Relaxed structures from a DFT study of these cases:
- an O vacancy near the interface of amorphous SiO2 on amorphous InGaZnO4
- an O vacancy with added 2 F near the interface of amorphous SiO2 on amorphous InGaZnO4

They can include metastable forms and reference structures, such as a clean host or a free molecule. Learned potentials proposed many of the starting structures, and made any amorphous part.

A periodic cell (F2Ga20In20O149Si35Zn20), relaxed in r2SCAN:
246
Lattice="11 0 0 0 11 0 0 0 26.3236" pbc="T T T"
O 4.805 10.34 0.02
Si 9.337 10.124 0.124
O 7.648 9.999 0.201
O 6.78 1.928 0.378
O 9.789 0.589 0.48
O 4.706 3.765 0.526
O 1.534 7.554 0.509
Zn 8.88 2.199 0.606
Ga 6.313 0.205 0.736
Zn 0.451 5.86 0.667
O 2.227 2.595 0.781
O 2.172 10.532 0.818
In 5.377 5.822 0.856
O 9.532 6.078 1.029
O 6.597 7.511 1.122
O 10.002 9.061 1.184
In 8.576 7.626 1.885
Ga 0.909 8.739 1.935
Zn 2.984 3.95 2.05
In 1.929 1.058 2.22
O 9.053 3.267 2.198
O 1.055 4.78 2.245
O 6.06 10.817 2.492
O 4.312 5.428 2.65
Zn 4.628 9.406 2.713
O 2.723 8.489 2.832
Ga 10.689 3.643 2.896
O 10.98 7.503 3.112
O 0.75 10.28 3.136
O 6.007 2.862 3.16
O 0.461 2.047 3.343
O 3.527 10.958 3.36
Zn 7.866 2.51 3.483
O 3.15 2.571 3.478
Zn 3.666 7.014 3.738
O 8.149 8.566 3.681
Ga 5.56 4.535 3.773
O 7.018 5.648 3.928
Zn 7.41 10.314 3.866
In 5.05 1.234 4.029
Zn 0.783 5.934 3.97
O 8.564 0.846 4.233
Ga 2.254 9.867 4.162
O 5.138 8.238 4.263
O 10.354 4.541 4.536
In 10.648 0.627 4.66
In 9.949 8.194 4.796
O 2.439 6.146 4.935
Zn 6.829 7.416 4.891
Ga 2.562 2.22 5.199
O 6.175 10.902 5.288
O 1.751 0.572 5.412
O 4.774 4.584 5.443
In 8.386 4.947 5.407
O 7.289 3.148 5.577
O 2.637 9.019 5.713
O 10.55 9.86 5.772
O 4.264 1.899 5.939
O 8.596 6.969 5.864
Zn 5.042 9.325 5.975
O 0.199 7.002 6.095
O 10.115 1.865 6.321
O 1.872 3.572 6.296
Ga 3.17 4.991 6.285
In 7.932 1.237 6.365
Zn 10.869 3.661 6.356
Ga 1.898 7.533 6.521
Ga 5.634 3.499 6.733
O 6.219 7.94 6.944
O 9.449 4.778 7.304
In 1.996 10.488 7.269
O 3.02 6.393 7.446
Ga 10.008 6.628 7.505
O 8.151 10.51 7.508
O 6.143 1.824 7.616
O 4.243 10.139 7.57
Ga 4.515 0.957 7.682
O 6.601 4.903 7.655
Zn 10.028 9.842 7.654
O 4.016 3.914 7.907
Ga 7.52 8.819 7.902
O 2.749 1.267 8.221
O 1.567 8.614 8.186
O 9.225 8.124 8.286
Zn 10.369 1.664 8.357
Ga 2.4 3.047 8.447
Zn 5.657 6.586 8.352
O 8.498 2.218 8.457
O 0.319 10.996 8.479
Ga 7.955 4.018 8.617
O 0.56 3.258 8.749
O 0.363 6.157 8.778
Ga 6.84 1.439 9.398
In 2.285 6.954 9.403
O 4.359 7.597 9.478
O 6.842 9.039 9.618
O 5.04 0.686 9.679
Ga 10.765 4.68 9.658
In 4.766 9.579 9.742
O 6.623 3.268 9.934
Zn 4.845 4.094 9.853
O 8.933 4.905 9.932
Zn 0.913 9.624 9.991
O 3.132 3.033 10.247
O 6.255 6.036 10.435
O 3.447 5.553 10.593
O 2.838 10.08 10.706
O 7.66 0.658 10.848
In 3.115 1.096 10.914
In 8.341 9.593 10.937
O 10.291 10.288 10.856
O 1.383 7.97 11.112
Ga 7.907 5.817 11.235
O 0.502 4.962 11.335
Ga 4.766 6.695 11.322
O 9.732 2.498 11.4
Zn 2.332 4.252 11.524
O 8.935 7.28 11.682
Ga 10.531 0.873 11.804
In 7.708 2.613 11.821
O 1.236 1.568 11.89
O 4.771 8.473 12.006
O 5.696 2.487 12.386
In 0.139 6.888 12.384
Zn 10.483 3.849 12.596
O 7.618 4.606 12.598
In 2.693 8.884 12.701
O 7.559 9.47 12.872
O 3.568 1.066 13.001
O 4.567 5.668 13.079
O 9.888 0.045 13.407
O 2.193 6.807 13.447
Si 5.048 1.505 13.541
O 2.434 4.116 13.45
Ga 5.751 9.149 13.517
Zn 8.494 7.867 13.571
O 5.877 0.107 13.698
O 10.234 5.501 13.683
O 10.385 8.379 13.71
O 1.346 10.147 13.665
Zn 7.865 0.188 13.828
In 1.849 1.994 13.9
In 5.95 4.173 13.911
Si 3.126 5.55 13.916
O 8.161 2.114 14.026
O 10.804 2.675 14.091
Si 10.829 9.884 14.116
O 6.625 7.677 14.381
O 4.061 9.058 14.455
O 4.963 2.516 14.781
Si 9.437 2.559 14.96
Si 9.772 5.469 15.234
O 3.506 5.454 15.498
O 8.642 6.641 15.451
O 9.123 4.031 15.573
O 6.377 5.231 15.562
Si 6.984 6.683 15.632
O 10.435 10.048 15.703
O 1.864 1.8 15.876
Si 3.987 9.498 16.027
O 9.662 1.541 16.189
O 0.044 5.76 16.176
O 5.351 10.343 16.247
O 2.616 10.279 16.326
O 7.885 10.672 16.257
Si 9.47 10.993 16.583
Si 2.297 0.743 16.972
O 6.599 7.386 17.036
Si 6.515 0.008 17.115
Si 3.642 4.991 17.058
O 4.108 8.296 17.084
O 6.248 1.6 17.216
O 4.415 3.604 17.297
O 2.116 4.87 17.601
Si 0.661 5.568 17.647
O 3.679 1.122 17.711
Si 4.86 2.18 17.835
Si 5.22 7.439 17.895
O 4.481 6.013 18.002
O 1.186 0.643 18.143
O 9.727 10.803 18.156
O 0.804 7.058 18.286
O 10.667 4.655 18.543
O 6.588 10.427 18.623
Si 10.827 0.666 18.993
O 10.198 2.137 19.213
O 5.695 8.079 19.32
F 5.12 2.138 19.414
F 6.101 4.285 19.651
O 2.787 8.155 19.747
Si 10.509 3.614 19.767
Si 1.362 7.391 19.759
Si 5.934 9.61 19.853
O 3.375 3.919 20.248
O 4.446 10.104 20.29
O 0.07 10.991 20.428
O 1.571 5.987 20.508
O 0.875 3.501 20.628
O 0.335 8.354 20.564
O 9.31 4.145 20.74
Si 4.905 4.244 20.68
Si 3.41 9.058 20.949
Si 2.055 4.529 20.98
O 4.76 5.813 21.027
O 6.8 9.785 21.204
Si 0.62 9.773 21.315
O 2.206 9.896 21.615
O 5.281 3.342 21.962
O 4.099 8.091 22.077
Si 8.992 4.027 22.314
Si 4.955 6.735 22.303
O 6.531 7.034 22.432
O 7.783 3.01 22.599
O 2.283 4.699 22.573
O 6.142 0.935 22.706
O 10.896 9.824 22.74
Si 6.816 10.448 22.71
Si 6.276 2.525 22.937
O 8.948 8.096 22.854
O 8.594 5.465 23.028
O 8.4 10.678 23.037
O 10.349 3.565 23.054
Si 7.905 6.941 23.237
Si 9.477 9.538 23.409
O 4.475 5.833 23.594
O 6.16 9.496 23.825
Si 3 5.179 23.926
O 5.868 2.909 24.466
Si 10.66 3.508 24.645
O 2.282 6.46 24.653
O 7.617 6.991 24.842
O 0.817 2.415 24.894
O 2.996 3.838 24.852
O 9.713 9.506 24.998
O 2.829 9.178 25.073
O 3.083 1.034 25.157
O 9.204 3.213 25.335
O 10.96 4.995 25.258
Si 2.331 2.472 25.486
In 8.747 5.319 25.639
In 6.18 8.526 25.614
Si 2.717 7.654 25.678
Si 3.199 10.559 25.895
Si 6.013 3.244 26.046
O 4.266 7.331 26.163
O 6.921 4.597 26.278

A periodic cell (F2Ga20In20O149Si35Zn20, charge +1, net moment 1 μB), relaxed in r2SCAN:
246
Lattice="11 0 0 0 11 0 0 0 26.3236" pbc="T T T"
O 4.813 10.298 0.042
O 6.962 4.548 0.066
Si 9.352 10.067 0.089
O 7.661 9.97 0.184
O 9.826 0.544 0.355
O 6.794 1.891 0.459
O 1.569 7.511 0.542
Zn 8.914 2.141 0.565
O 4.712 3.751 0.572
Zn 0.48 5.811 0.613
Ga 6.325 0.156 0.748
O 2.231 2.531 0.767
O 2.175 10.463 0.835
In 5.441 5.805 0.922
O 9.571 6.059 0.982
O 6.674 7.482 1.13
O 10.029 9.06 1.195
In 8.65 7.591 1.901
Ga 0.93 8.731 1.926
Zn 3.036 3.905 2.005
In 1.942 1.019 2.22
O 9.111 3.211 2.159
O 1.091 4.749 2.217
O 6.067 10.786 2.509
O 4.332 5.415 2.679
Zn 4.629 9.388 2.72
Ga 10.733 3.612 2.873
O 2.732 8.47 2.853
O 10.973 7.486 3.1
O 6.036 2.848 3.188
O 0.757 10.262 3.152
O 0.506 2.03 3.373
Zn 7.889 2.462 3.402
O 3.533 10.943 3.373
O 3.185 2.558 3.472
O 8.171 8.55 3.685
Ga 5.573 4.516 3.796
Zn 3.685 6.997 3.751
O 7.035 5.632 3.911
Zn 0.81 5.918 3.92
Zn 7.421 10.292 3.873
In 5.057 1.221 4.034
O 8.571 0.838 4.227
Ga 2.261 9.848 4.172
O 5.155 8.228 4.277
O 10.381 4.518 4.511
In 10.653 0.617 4.675
In 9.966 8.181 4.799
O 2.434 6.143 4.941
Zn 6.85 7.404 4.877
Ga 2.562 2.218 5.181
O 6.195 10.906 5.305
O 1.756 0.572 5.431
In 8.421 4.918 5.354
O 4.784 4.597 5.462
O 7.279 3.159 5.629
O 2.663 9.018 5.726
O 10.562 9.848 5.78
O 4.263 1.9 5.948
O 8.606 6.938 5.857
Zn 5.046 9.324 5.981
O 0.204 6.995 6.098
O 10.087 1.855 6.335
O 1.871 3.562 6.298
Zn 10.867 3.644 6.345
Ga 3.167 4.987 6.286
In 7.905 1.226 6.358
Ga 1.906 7.526 6.508
Ga 5.64 3.501 6.74
O 6.229 7.952 6.95
O 9.433 4.757 7.287
In 2.003 10.489 7.273
O 3.058 6.407 7.44
Ga 9.99 6.613 7.484
O 8.165 10.52 7.527
O 4.256 10.156 7.585
Ga 4.508 0.977 7.683
O 6.137 1.835 7.654
O 6.546 4.886 7.744
Zn 10.037 9.824 7.655
O 3.994 3.91 7.905
Ga 7.523 8.832 7.917
O 1.562 8.616 8.176
O 2.748 1.264 8.267
Zn 5.606 6.606 8.298
O 9.218 8.11 8.285
Zn 10.345 1.651 8.355
Ga 2.382 3.051 8.441
O 8.477 2.221 8.517
O 0.32 10.994 8.481
Ga 7.96 4.022 8.615
O 0.545 3.242 8.754
O 0.37 6.145 8.751
Ga 6.829 1.462 9.438
In 2.269 6.968 9.382
O 4.351 7.638 9.467
Ga 10.78 4.68 9.648
O 6.841 9.076 9.632
O 5.03 0.716 9.72
In 4.766 9.62 9.744
Zn 4.832 4.139 9.798
O 8.946 4.942 9.894
O 6.585 3.265 10.043
Zn 0.894 9.644 9.982
O 3.12 3.071 10.252
O 6.26 6.079 10.442
O 3.446 5.588 10.582
O 2.829 10.103 10.721
O 10.259 10.325 10.837
O 7.591 0.686 10.945
In 3.083 1.122 10.868
In 8.328 9.611 10.96
Ga 7.946 5.905 11.146
O 1.377 8.002 11.089
Ga 4.755 6.778 11.247
O 0.502 4.979 11.333
O 9.698 2.526 11.405
Zn 2.342 4.286 11.539
O 8.949 7.357 11.658
Ga 10.503 0.903 11.781
O 1.217 1.574 11.868
In 7.68 2.629 11.878
O 4.78 8.527 11.998
In 0.144 6.918 12.359
O 7.735 4.684 12.527
Zn 10.438 3.891 12.583
In 2.694 8.926 12.683
O 5.728 2.698 12.84
O 7.566 9.475 12.917
O 3.584 1.189 12.97
O 4.539 5.803 13.054
O 9.909 0.071 13.403
O 2.163 6.866 13.425
O 2.484 4.157 13.473
Ga 5.766 9.141 13.523
Zn 8.533 7.881 13.584
O 5.887 0.137 13.686
Si 5.006 1.485 13.679
In 6.065 4.543 13.747
O 10.221 5.545 13.664
O 10.414 8.412 13.699
O 1.373 10.198 13.673
Zn 7.895 0.199 13.817
In 1.782 1.965 13.875
Si 3.103 5.627 13.909
O 8.171 2.11 14.048
O 10.791 2.72 14.081
Si 10.852 9.916 14.118
O 6.646 7.634 14.377
O 4.096 9.095 14.462
Si 9.444 2.566 14.978
O 4.704 2.145 15.127
Si 9.799 5.471 15.223
O 3.504 5.612 15.484
O 8.684 6.654 15.482
O 9.115 4.049 15.559
O 6.413 5.232 15.571
Si 7.034 6.698 15.666
O 10.456 10.067 15.7
O 1.731 1.723 15.845
Si 4.031 9.515 16.043
O 0.102 5.709 16.128
O 9.67 1.549 16.205
O 5.395 10.367 16.273
O 2.655 10.275 16.359
O 7.928 10.649 16.367
Si 9.516 10.998 16.623
Si 4.821 2.216 16.764
Si 2.311 0.753 16.962
Si 3.664 5.087 17.025
O 6.302 1.65 17.138
O 4.505 3.73 17.117
O 6.648 7.388 17.063
O 4.164 8.301 17.077
Si 6.545 0.043 17.175
O 3.742 1.287 17.497
O 2.157 4.892 17.596
Si 0.674 5.54 17.62
Si 5.261 7.458 17.914
O 4.516 6.039 18.02
O 1.324 0.658 18.231
O 0.746 7.033 18.248
O 9.864 10.784 18.175
O 10.681 4.623 18.504
O 6.544 10.514 18.694
Si 10.931 0.665 19.033
O 10.257 2.12 19.191
O 5.725 8.103 19.33
Si 10.52 3.599 19.742
Si 1.26 7.429 19.715
O 2.711 8.143 19.659
F 4.694 2.384 19.766
F 6.411 3.991 19.851
Si 5.91 9.634 19.894
O 4.401 10.043 20.336
O 3.359 4.243 20.38
O 0.166 0.058 20.5
O 0.236 8.436 20.451
O 0.907 3.527 20.593
Si 4.995 3.748 20.563
O 1.411 6.084 20.593
O 9.32 4.093 20.721
O 4.948 5.518 20.86
Si 3.373 8.943 20.911
Si 1.932 4.653 21.077
O 6.782 9.788 21.236
Si 0.606 9.756 21.331
O 2.189 9.722 21.679
O 4.064 7.834 21.898
O 5.189 3.22 22.092
Si 4.954 6.518 22.166
Si 8.966 3.937 22.288
O 6.514 6.869 22.306
O 7.746 2.93 22.567
O 2.084 4.728 22.668
O 10.849 9.75 22.736
O 8.89 8.01 22.82
Si 6.788 10.377 22.769
O 6.119 0.854 22.855
Si 6.258 2.454 23.016
O 10.327 3.466 23.021
O 8.589 5.377 23.008
O 8.368 10.588 23.116
Si 7.861 6.833 23.182
Si 9.443 9.428 23.415
O 4.431 5.678 23.459
O 6.115 9.344 23.799
Si 2.979 5.095 23.95
O 5.928 2.889 24.549
Si 10.653 3.455 24.61
O 2.353 6.369 24.748
O 3.026 3.728 24.826
O 7.535 6.876 24.781
O 0.808 2.361 24.879
O 9.694 9.337 25.002
O 2.861 9.106 25.093
O 3.066 0.951 25.152
O 10.968 4.945 25.209
O 9.194 3.183 25.308
Si 2.32 2.39 25.471
In 8.745 5.279 25.62
In 6.204 8.464 25.624
Si 2.768 7.597 25.731
Si 3.207 10.493 25.909
Si 6.037 3.214 26.127
O 4.32 7.289 26.205

A periodic cell (F2Ga20In20O149Si35Zn20, charge +1, net moment 1 μB), relaxed in r2SCAN:
246
Lattice="11 0 0 0 11 0 0 0 26.3236" pbc="T T T"
Si 9.339 10.137 0.13
O 4.786 10.33 0.061
O 7.649 10.002 0.21
O 6.772 1.933 0.389
O 9.785 0.596 0.521
O 4.699 3.77 0.541
O 1.54 7.548 0.511
Zn 8.874 2.207 0.6
Ga 6.311 0.206 0.735
Zn 0.449 5.861 0.66
O 2.22 2.582 0.783
O 2.143 10.506 0.827
In 5.38 5.831 0.851
O 9.529 6.082 1.032
O 6.581 7.533 1.136
O 10.01 9.066 1.183
In 8.568 7.639 1.864
Ga 0.921 8.759 1.909
Zn 3.017 3.939 2.024
In 1.93 1.054 2.22
O 9.078 3.267 2.202
O 1.074 4.779 2.239
O 6.07 10.832 2.501
O 4.327 5.437 2.656
Zn 4.64 9.411 2.687
O 2.745 8.493 2.825
Ga 10.712 3.645 2.896
O 0.015 7.518 3.109
O 6.029 2.872 3.175
O 0.757 10.283 3.151
O 0.496 2.062 3.381
O 3.533 10.962 3.362
Zn 7.883 2.514 3.471
O 3.176 2.576 3.477
Zn 3.688 7.021 3.732
O 8.161 8.569 3.678
Ga 5.573 4.546 3.773
O 7.031 5.658 3.938
Zn 0.817 5.941 3.932
Zn 7.428 10.321 3.852
In 5.056 1.242 4.022
O 8.58 0.857 4.24
Ga 2.272 9.852 4.15
O 5.152 8.258 4.268
O 10.377 4.548 4.541
In 10.663 0.625 4.662
In 9.967 8.194 4.779
O 2.451 6.162 4.941
Zn 6.845 7.427 4.884
Ga 2.566 2.224 5.188
O 6.208 10.922 5.293
O 1.753 0.58 5.434
O 4.787 4.591 5.447
In 8.409 4.953 5.395
O 7.308 3.159 5.6
O 2.634 9.028 5.719
O 10.508 9.871 5.779
O 4.267 1.897 5.944
O 8.616 6.974 5.873
Zn 5.066 9.338 5.968
O 0.205 7.023 6.104
O 10.12 1.868 6.339
O 1.888 3.572 6.308
Zn 10.883 3.674 6.346
Ga 3.183 4.995 6.283
In 7.919 1.225 6.35
Ga 1.913 7.525 6.499
Ga 5.653 3.511 6.732
O 6.234 7.955 6.948
O 9.457 4.782 7.314
In 2.023 10.493 7.269
O 3.031 6.401 7.446
Ga 10.001 6.647 7.495
O 6.156 1.837 7.622
O 4.262 10.146 7.565
O 8.135 10.547 7.577
Ga 4.531 0.965 7.676
O 6.599 4.909 7.681
Zn 10.018 9.859 7.654
O 4.03 3.922 7.911
Ga 7.522 8.834 7.92
O 1.575 8.637 8.204
O 2.77 1.263 8.263
Zn 10.38 1.68 8.348
Zn 5.643 6.592 8.329
O 9.229 8.144 8.302
Ga 2.417 3.056 8.443
O 0.324 0.009 8.484
O 8.519 2.224 8.479
Ga 7.97 4.027 8.616
O 0.576 3.263 8.758
O 0.36 6.177 8.778
Ga 6.868 1.429 9.387
In 2.286 6.959 9.394
O 4.365 7.596 9.475
Ga 10.768 4.695 9.643
O 6.848 9.017 9.642
O 5.08 0.672 9.689
In 4.774 9.574 9.741
Zn 4.873 4.109 9.841
O 8.936 4.907 9.945
O 6.647 3.248 9.951
Zn 0.912 9.607 9.966
O 3.16 3.044 10.249
O 6.23 5.997 10.446
O 3.42 5.571 10.595
O 2.837 10.078 10.694
O 10.293 10.284 10.822
O 7.689 0.645 10.867
In 3.113 1.096 10.875
In 8.369 9.507 10.954
O 1.369 7.985 11.111
Ga 7.894 5.823 11.229
O 0.495 4.959 11.332
Ga 4.751 6.695 11.319
O 9.741 2.484 11.39
Zn 2.334 4.25 11.517
O 8.909 7.298 11.681
Ga 10.54 0.856 11.799
In 7.726 2.631 11.827
O 1.239 1.561 11.871
O 4.766 8.47 12.007
O 5.709 2.476 12.39
In 0.16 6.879 12.398
Zn 10.499 3.844 12.589
O 7.624 4.616 12.605
In 2.692 8.897 12.698
O 7.555 9.461 12.887
O 3.572 1.052 12.972
O 4.557 5.656 13.074
O 9.876 0.026 13.382
O 2.42 4.109 13.443
O 2.191 6.803 13.439
Si 5.044 1.479 13.523
Ga 5.738 9.131 13.527
Zn 8.491 7.855 13.597
O 5.875 0.094 13.702
O 10.235 5.493 13.677
O 10.381 8.374 13.699
O 1.335 10.155 13.655
Zn 7.864 0.177 13.849
In 1.848 1.978 13.883
In 5.954 4.194 13.899
Si 3.116 5.539 13.917
O 8.154 2.108 14.014
O 10.792 2.658 14.067
Si 10.821 9.879 14.113
O 6.613 7.652 14.372
O 4.05 9.05 14.454
O 4.96 2.524 14.742
Si 9.43 2.553 14.952
Si 9.774 5.463 15.233
O 8.636 6.635 15.434
O 3.503 5.441 15.494
O 9.12 4.026 15.558
O 6.379 5.215 15.568
Si 6.977 6.672 15.638
O 10.414 10.043 15.692
O 1.88 1.796 15.854
Si 3.973 9.488 16.032
O 9.659 1.534 16.174
O 0.038 5.758 16.175
O 5.341 10.33 16.238
O 7.869 10.677 16.241
O 2.602 10.271 16.319
Si 9.456 10.989 16.582
Si 2.283 0.738 16.965
O 6.59 7.381 17.031
Si 6.499 0.002 17.113
Si 3.632 4.98 17.06
O 4.098 8.284 17.084
O 6.22 1.593 17.199
O 4.399 3.586 17.285
O 2.106 4.865 17.596
O 3.659 1.11 17.714
Si 0.651 5.566 17.654
Si 4.841 2.168 17.849
Si 5.211 7.432 17.9
O 4.481 6 17.995
O 1.152 0.652 18.112
O 9.705 10.803 18.152
O 0.796 7.054 18.289
O 10.654 4.649 18.538
O 6.577 10.423 18.618
Si 10.808 0.668 18.989
O 10.176 2.137 19.212
O 5.694 8.075 19.318
F 5.11 2.114 19.419
F 6.079 4.269 19.642
Si 10.495 3.612 19.769
Si 1.35 7.385 19.766
O 2.78 8.142 19.754
Si 5.925 9.608 19.855
O 3.368 3.925 20.247
O 4.434 10.095 20.283
O 0.07 10.989 20.415
O 1.552 5.978 20.512
O 0.865 3.49 20.621
O 0.325 8.353 20.566
O 9.302 4.152 20.744
Si 4.896 4.25 20.685
Si 2.042 4.521 20.981
O 4.766 5.821 21.024
Si 3.401 9.052 20.952
O 6.788 9.789 21.207
Si 0.612 9.774 21.312
O 2.198 9.893 21.615
O 5.269 3.35 21.968
O 4.093 8.091 22.084
Si 8.984 4.034 22.319
Si 4.949 6.735 22.309
O 6.522 7.041 22.451
O 7.771 3.022 22.606
O 2.273 4.685 22.575
O 6.13 0.944 22.704
O 10.885 9.838 22.733
Si 6.803 10.458 22.712
Si 6.266 2.533 22.941
O 8.941 8.106 22.872
O 8.592 5.472 23.042
O 8.387 10.687 23.039
O 10.342 3.566 23.055
Si 7.901 6.947 23.248
Si 9.47 9.554 23.411
O 4.466 5.823 23.592
O 6.144 9.517 23.835
Si 2.994 5.164 23.925
O 5.856 2.911 24.474
Si 10.652 3.503 24.643
O 2.276 6.443 24.659
O 0.804 2.405 24.898
O 2.991 3.822 24.854
O 7.613 6.997 24.857
O 9.717 9.538 25
O 2.826 9.168 25.076
O 3.069 1.016 25.172
O 9.192 3.212 25.33
O 10.954 4.987 25.264
Si 2.319 2.459 25.485
In 8.745 5.318 25.638
In 6.174 8.53 25.609
Si 2.717 7.641 25.673
Si 3.183 10.543 25.906
Si 6.004 3.247 26.052
O 4.268 7.326 26.154
O 6.915 4.598 26.287

A periodic cell (F2Ga20In20O149Si35Zn20, charge +2), relaxed in r2SCAN:
246
Lattice="11 0 0 0 11 0 0 0 26.3236" pbc="T T T"
Si 9.329 10.138 0.132
O 4.768 10.311 0.094
O 7.643 9.997 0.211
O 6.767 1.928 0.392
O 4.701 3.769 0.546
O 1.542 7.535 0.512
O 9.766 0.594 0.563
Zn 8.86 2.21 0.614
Ga 6.304 0.201 0.733
Zn 0.447 5.857 0.655
O 2.227 2.567 0.784
In 5.382 5.829 0.843
O 2.115 10.479 0.828
O 9.522 6.07 1.032
O 6.567 7.54 1.145
O 10.007 9.063 1.177
In 8.557 7.638 1.847
Ga 0.935 8.769 1.888
Zn 3.03 3.927 2.011
In 1.927 1.046 2.215
O 9.071 3.257 2.223
O 1.076 4.769 2.233
O 6.075 10.833 2.505
O 4.33 5.436 2.655
Zn 4.645 9.407 2.657
O 2.768 8.49 2.82
Ga 10.717 3.642 2.897
O 0.037 7.522 3.1
O 6.031 2.874 3.178
O 0.762 10.275 3.157
O 0.489 2.052 3.374
O 3.536 10.959 3.351
Zn 7.88 2.512 3.502
O 3.176 2.573 3.479
Zn 3.698 7.016 3.723
O 8.17 8.573 3.67
Ga 5.573 4.549 3.771
O 7.032 5.662 3.943
Zn 0.832 5.939 3.908
Zn 7.426 10.317 3.852
In 5.053 1.241 4.013
Ga 2.284 9.844 4.143
O 8.577 0.849 4.26
O 5.169 8.254 4.27
O 10.385 4.549 4.54
In 10.673 0.62 4.663
In 9.982 8.197 4.762
O 2.453 6.169 4.941
Zn 6.859 7.432 4.885
Ga 2.576 2.224 5.192
O 6.203 10.911 5.29
O 1.763 0.58 5.437
O 4.79 4.591 5.447
In 8.417 4.954 5.393
O 7.32 3.155 5.594
O 2.656 9.027 5.716
O 10.521 9.866 5.779
O 4.279 1.895 5.947
O 8.611 6.984 5.853
Zn 5.054 9.332 5.964
O 0.201 7.029 6.104
O 10.133 1.867 6.343
O 1.896 3.572 6.314
Zn 10.892 3.679 6.342
Ga 3.189 4.997 6.282
In 7.933 1.231 6.367
Ga 1.917 7.522 6.484
Ga 5.654 3.506 6.729
O 6.245 7.953 6.941
O 9.464 4.791 7.307
In 2.032 10.494 7.268
O 3.033 6.405 7.442
Ga 10.017 6.647 7.508
O 6.167 1.835 7.625
Zn 10.027 9.852 7.648
O 4.28 10.143 7.563
O 8.145 10.545 7.578
Ga 4.542 0.964 7.681
O 6.607 4.907 7.673
O 4.04 3.924 7.913
Ga 7.527 8.835 7.926
O 1.576 8.642 8.199
O 2.778 1.261 8.267
Zn 10.389 1.681 8.349
Zn 5.646 6.582 8.327
O 9.234 8.14 8.298
Ga 2.424 3.059 8.44
O 0.325 0.007 8.489
O 8.531 2.23 8.474
Ga 7.973 4.029 8.617
O 0.581 3.261 8.763
O 0.37 6.173 8.781
Ga 6.876 1.424 9.395
In 2.291 6.965 9.387
O 4.374 7.592 9.466
Ga 10.77 4.692 9.647
O 6.857 9.018 9.648
O 5.084 0.669 9.688
Zn 4.885 4.107 9.846
In 4.783 9.57 9.759
O 8.939 4.918 9.94
O 6.659 3.245 9.95
Zn 0.916 9.61 9.963
O 3.167 3.051 10.248
O 6.222 5.982 10.448
O 3.411 5.581 10.595
O 2.836 10.079 10.69
O 10.308 10.284 10.833
O 7.704 0.649 10.868
In 3.116 1.099 10.87
In 8.372 9.525 10.965
O 1.365 7.99 11.103
Ga 7.891 5.821 11.23
O 0.488 4.96 11.339
Ga 4.751 6.69 11.329
O 9.751 2.496 11.397
Zn 2.33 4.255 11.511
O 8.897 7.302 11.689
Ga 10.547 0.862 11.804
In 7.726 2.622 11.834
O 1.243 1.575 11.869
O 4.768 8.475 11.998
O 5.703 2.484 12.383
In 0.159 6.887 12.399
Zn 10.493 3.854 12.6
O 7.63 4.611 12.605
In 2.688 8.905 12.699
O 7.559 9.463 12.908
O 3.571 1.046 12.967
O 4.555 5.66 13.071
O 9.861 0.028 13.376
O 2.416 4.116 13.437
O 2.189 6.81 13.43
Si 5.041 1.484 13.515
Ga 5.729 9.133 13.529
Zn 8.485 7.853 13.609
O 1.321 10.163 13.642
O 5.879 0.098 13.689
O 10.242 5.497 13.68
O 10.372 8.379 13.696
Zn 7.861 0.178 13.877
In 1.857 1.992 13.881
In 5.949 4.191 13.898
Si 3.112 5.545 13.916
O 8.148 2.108 14.02
O 10.784 2.658 14.064
Si 10.812 9.885 14.113
O 6.601 7.642 14.353
O 4.044 9.054 14.45
O 4.951 2.523 14.738
Si 9.424 2.558 14.959
Si 9.773 5.469 15.237
O 8.627 6.642 15.415
O 3.5 5.446 15.489
O 9.114 4.033 15.554
O 6.376 5.213 15.564
Si 6.966 6.674 15.633
O 10.405 10.05 15.689
O 1.871 1.81 15.851
Si 3.966 9.498 16.031
O 9.659 1.539 16.176
O 0.027 5.77 16.183
O 5.338 10.336 16.222
O 7.864 10.689 16.229
O 2.594 10.285 16.301
Si 9.451 10.994 16.587
Si 2.272 0.745 16.961
O 6.576 7.394 17.016
Si 6.491 0.007 17.109
Si 3.625 4.985 17.059
O 4.089 8.299 17.087
O 6.21 1.598 17.192
O 4.393 3.591 17.279
O 2.098 4.869 17.589
O 3.649 1.117 17.705
Si 0.645 5.571 17.662
Si 4.833 2.174 17.847
Si 5.203 7.44 17.899
O 4.476 6.008 17.987
O 1.133 0.66 18.096
O 9.693 10.806 18.156
O 0.794 7.057 18.298
O 10.648 4.649 18.54
O 6.57 10.424 18.61
Si 10.798 0.673 18.992
O 10.163 2.139 19.217
O 5.696 8.077 19.313
F 5.101 2.11 19.415
F 6.072 4.264 19.634
Si 10.489 3.614 19.774
Si 1.348 7.385 19.777
O 2.781 8.136 19.763
Si 5.923 9.61 19.854
O 3.365 3.932 20.24
O 4.432 10.093 20.283
O 0.08 10.991 20.41
O 1.544 5.975 20.521
O 0.862 3.486 20.62
O 0.324 8.355 20.574
Si 4.893 4.253 20.682
O 9.302 4.16 20.753
Si 2.038 4.517 20.98
O 4.774 5.824 21.023
Si 3.401 9.05 20.958
O 6.786 9.789 21.206
Si 0.616 9.777 21.314
O 2.2 9.893 21.622
O 5.262 3.353 21.966
O 4.097 8.091 22.091
Si 8.982 4.035 22.326
Si 4.951 6.733 22.311
O 6.525 7.04 22.464
O 7.763 3.032 22.615
O 2.272 4.669 22.576
O 6.125 0.948 22.7
O 10.883 9.851 22.733
Si 6.797 10.463 22.709
Si 6.258 2.535 22.937
O 8.944 8.111 22.886
O 8.38 10.691 23.039
O 10.335 3.553 23.063
O 8.6 5.472 23.069
Si 7.904 6.952 23.258
Si 9.47 9.565 23.409
O 4.466 5.815 23.591
O 6.135 9.528 23.84
Si 2.998 5.147 23.921
O 5.848 2.906 24.476
Si 10.654 3.486 24.646
O 2.274 6.417 24.666
O 0.805 2.39 24.905
O 2.997 3.802 24.853
O 7.614 7.003 24.869
O 9.723 9.568 25
O 2.822 9.151 25.075
O 3.064 0.994 25.182
O 9.198 3.197 25.348
O 10.948 4.974 25.267
Si 2.323 2.443 25.483
In 8.744 5.313 25.621
In 6.164 8.525 25.601
Si 2.717 7.623 25.668
Si 3.17 10.521 25.912
Si 6.002 3.243 26.049
O 4.269 7.316 26.148
O 6.919 4.591 26.288
